Relaxed structures: Fm-3m GeTe(100) on I4/mmm Ba2HfS4(001)

5 cells of GeTe(100) on 4 of Ba2HfS4(001), with [031] along [010]; the film is strained by +4.7% and +4.7% in the plane and −0.4% along its normal. The learned potential PET-MAD placed the film on the substrate, for up to three pairs of terminations. DFT then relaxed up to 6 Å on each side of the interface, with the rest of the substrate held and the rest of the film rigid, and the same atoms of each slab alone.

The interface (24 Ba, 40 Ge, 12 Hf, 48 S and 40 Te atoms), relaxed in r2SCAN+rVV10:
164
Lattice="9.8442 0 0 0 9.8442 0 0 0 60.48" pbc="T T F"
S 4.919 4.919 7.85
S 9.841 4.919 7.85
S 4.919 9.841 7.85
S 9.841 9.841 7.85
Ba 2.464 2.459 8.268
Ba 7.386 2.459 8.268
Ba 2.464 7.381 8.268
Ba 7.386 7.381 8.268
S 0.004 2.459 10.409
S 4.926 2.459 10.409
Hf 0.001 4.92 10.369
S 2.462 4.919 10.409
Hf 4.923 4.92 10.369
S 7.384 4.919 10.409
S 0.004 7.381 10.409
S 4.926 7.381 10.409
Hf 0.001 9.842 10.369
S 2.462 9.841 10.409
Hf 4.923 9.842 10.369
S 7.384 9.841 10.409
Ba 2.461 2.461 12.643
Ba 7.383 2.461 12.643
Ba 2.461 7.383 12.643
Ba 7.383 7.383 12.643
S 0 0 12.962
S 4.922 0 12.962
S 0 4.922 12.962
S 4.922 4.922 12.962
S 2.461 2.461 15.717
S 7.383 2.461 15.717
S 2.461 7.383 15.717
S 7.383 7.383 15.717
Ba 0 0 16.036
Ba 4.922 0 16.036
Ba 0 4.922 16.036
Ba 4.922 4.922 16.036
S 2.461 0 18.274
S 7.383 0 18.274
S 0 2.461 18.274
Hf 2.461 2.461 18.274
S 4.922 2.461 18.274
Hf 7.383 2.461 18.274
S 2.461 4.922 18.274
S 7.383 4.922 18.274
S 0 7.383 18.274
Hf 2.461 7.383 18.274
S 4.922 7.383 18.274
Hf 7.383 7.383 18.274
Ba 0 0 20.512
Ba 4.922 0 20.512
Ba 0 4.922 20.512
Ba 4.922 4.922 20.512
S 2.461 2.461 20.83
S 7.383 2.461 20.83
S 2.461 7.383 20.83
S 7.383 7.383 20.83
S 0 0 23.586
S 4.922 0 23.586
S 0 4.922 23.586
S 4.922 4.922 23.586
Ba 2.461 2.461 23.905
Ba 7.383 2.461 23.905
Ba 2.461 7.383 23.905
Ba 7.383 7.383 23.905
Hf 9.833 0.005 26.094
S 4.94 2.455 26.114
Hf 0.001 4.941 26.106
S 7.4 4.95 26.075
S 4.88 7.381 26.101
S 7.391 9.827 26.143
S 2.437 0.048 26.186
Hf 4.916 0.006 26.18
S 9.821 2.464 26.244
S 2.45 4.891 26.236
Hf 4.927 4.915 26.168
S 0.051 7.401 26.16
Ba 7.32 7.368 28.362
Ba 2.496 2.445 28.495
Ba 7.325 2.452 28.469
Ba 2.597 7.479 28.461
S 5.053 4.872 28.627
S 4.913 9.807 28.647
S 9.648 4.982 28.694
S 9.787 9.789 28.805
Ge 0.722 5.607 30.843
Ge 9.616 9.777 31.255
Te 0.151 3.11 31.632
Te 8.425 7.199 31.687
Te 2.544 9.192 31.72
Te 6.232 1.472 31.794
Ge 3.523 1.97 31.83
Ge 6.93 4.185 31.869
Te 4.323 5.358 31.878
Ge 5.256 7.916 31.907
Te 3.287 2.373 34.529
Ge 0.405 3.037 34.478
Te 7.283 4.362 34.617
Ge 4.254 5.04 34.62
Te 5.373 8.29 34.634
Te 9.306 0.378 34.657
Ge 6.544 1.08 34.663
Te 1.427 6.282 34.691
Ge 8.45 6.974 34.689
Ge 2.392 8.885 34.69
Ge 9.295 0.346 37.698
Te 6.342 1.331 37.698
Ge 3.388 2.315 37.698
Te 0.435 3.299 37.698
Ge 7.326 4.284 37.698
Te 4.373 5.268 37.698
Ge 1.42 6.253 37.698
Te 8.31 7.237 37.698
Ge 5.357 8.222 37.698
Te 2.404 9.206 37.698
Te 9.295 0.346 40.658
Ge 6.342 1.331 40.658
Te 3.388 2.315 40.658
Ge 0.435 3.299 40.658
Te 7.326 4.284 40.658
Ge 4.373 5.268 40.658
Te 1.42 6.253 40.658
Ge 8.31 7.237 40.658
Te 5.357 8.222 40.658
Ge 2.404 9.206 40.658
Ge 9.295 0.346 43.618
Te 6.342 1.331 43.618
Ge 3.388 2.315 43.618
Te 0.435 3.299 43.618
Ge 7.326 4.284 43.618
Te 4.373 5.268 43.618
Ge 1.42 6.253 43.618
Te 8.31 7.237 43.618
Ge 5.357 8.222 43.618
Te 2.404 9.206 43.618
Te 9.295 0.346 46.578
Ge 6.342 1.331 46.578
Te 3.388 2.315 46.578
Ge 0.435 3.299 46.578
Te 7.326 4.284 46.578
Ge 4.373 5.268 46.578
Te 1.42 6.253 46.578
Ge 8.31 7.237 46.578
Te 5.357 8.222 46.578
Ge 2.404 9.206 46.578
Te 6.268 1.18 49.719
Te 0.361 3.149 49.719
Te 4.299 5.118 49.719
Te 8.237 7.087 49.719
Te 2.33 9.056 49.719
Ge 9.382 0.446 49.811
Ge 3.475 2.414 49.811
Ge 7.413 4.383 49.811
Ge 1.507 6.352 49.811
Ge 5.444 8.321 49.811
Ge 6.376 1.504 52.46
Ge 0.469 3.472 52.46
Ge 4.407 5.441 52.46
Ge 8.345 7.41 52.46
Ge 2.438 9.379 52.46
Te 9.24 0.173 52.59
Te 3.333 2.142 52.59
Te 7.271 4.111 52.59
Te 1.365 6.08 52.59
Te 5.302 8.049 52.59

The strained slab of Fm-3m GeTe(100) alone (40 Ge and 40 Te atoms), relaxed in r2SCAN+rVV10:
80
Lattice="9.8442 0 0 0 9.8442 0 0 0 34.56" pbc="T T F"
Te 6.4 1.132 6.823
Te 0.494 3.101 6.823
Te 4.431 5.07 6.823
Te 8.369 7.039 6.823
Te 2.463 9.008 6.823
Ge 9.171 0.507 6.98
Ge 3.265 2.476 6.98
Ge 7.203 4.445 6.98
Ge 1.296 6.414 6.98
Ge 5.234 8.383 6.98
Ge 6.236 1.444 9.627
Ge 0.33 3.413 9.627
Ge 4.267 5.382 9.627
Ge 8.205 7.351 9.627
Ge 2.298 9.32 9.627
Te 9.353 0.163 9.724
Te 3.446 2.132 9.724
Te 7.384 4.101 9.724
Te 1.477 6.07 9.724
Te 5.415 8.039 9.724
Ge 9.263 0.324 12.842
Te 6.31 1.308 12.842
Ge 3.357 2.292 12.842
Te 0.403 3.277 12.842
Ge 7.294 4.261 12.842
Te 4.341 5.246 12.842
Ge 1.388 6.23 12.842
Te 8.279 7.215 12.842
Ge 5.326 8.199 12.842
Te 2.372 9.184 12.842
Te 9.263 0.324 15.802
Ge 6.31 1.308 15.802
Te 3.357 2.292 15.802
Ge 0.403 3.277 15.802
Te 7.294 4.261 15.802
Ge 4.341 5.246 15.802
Te 1.388 6.23 15.802
Ge 8.279 7.215 15.802
Te 5.326 8.199 15.802
Ge 2.372 9.184 15.802
Ge 9.263 0.324 18.762
Te 6.31 1.308 18.762
Ge 3.357 2.292 18.762
Te 0.403 3.277 18.762
Ge 7.294 4.261 18.762
Te 4.341 5.246 18.762
Ge 1.388 6.23 18.762
Te 8.279 7.215 18.762
Ge 5.326 8.199 18.762
Te 2.372 9.184 18.762
Te 9.263 0.324 21.722
Ge 6.31 1.308 21.722
Te 3.357 2.292 21.722
Ge 0.403 3.277 21.722
Te 7.294 4.261 21.722
Ge 4.341 5.246 21.722
Te 1.388 6.23 21.722
Ge 8.279 7.215 21.722
Te 5.326 8.199 21.722
Ge 2.372 9.184 21.722
Te 6.236 1.158 24.863
Te 0.33 3.127 24.863
Te 4.268 5.096 24.863
Te 8.205 7.064 24.863
Te 2.299 9.033 24.863
Ge 9.35 0.423 24.955
Ge 3.444 2.392 24.955
Ge 7.381 4.361 24.955
Ge 1.475 6.329 24.955
Ge 5.413 8.298 24.955
Ge 6.344 1.481 27.604
Ge 0.438 3.45 27.604
Ge 4.375 5.418 27.604
Ge 8.313 7.387 27.604
Ge 2.406 9.356 27.604
Te 9.208 0.151 27.734
Te 3.302 2.119 27.734
Te 7.239 4.088 27.734
Te 1.333 6.057 27.734
Te 5.27 8.026 27.734
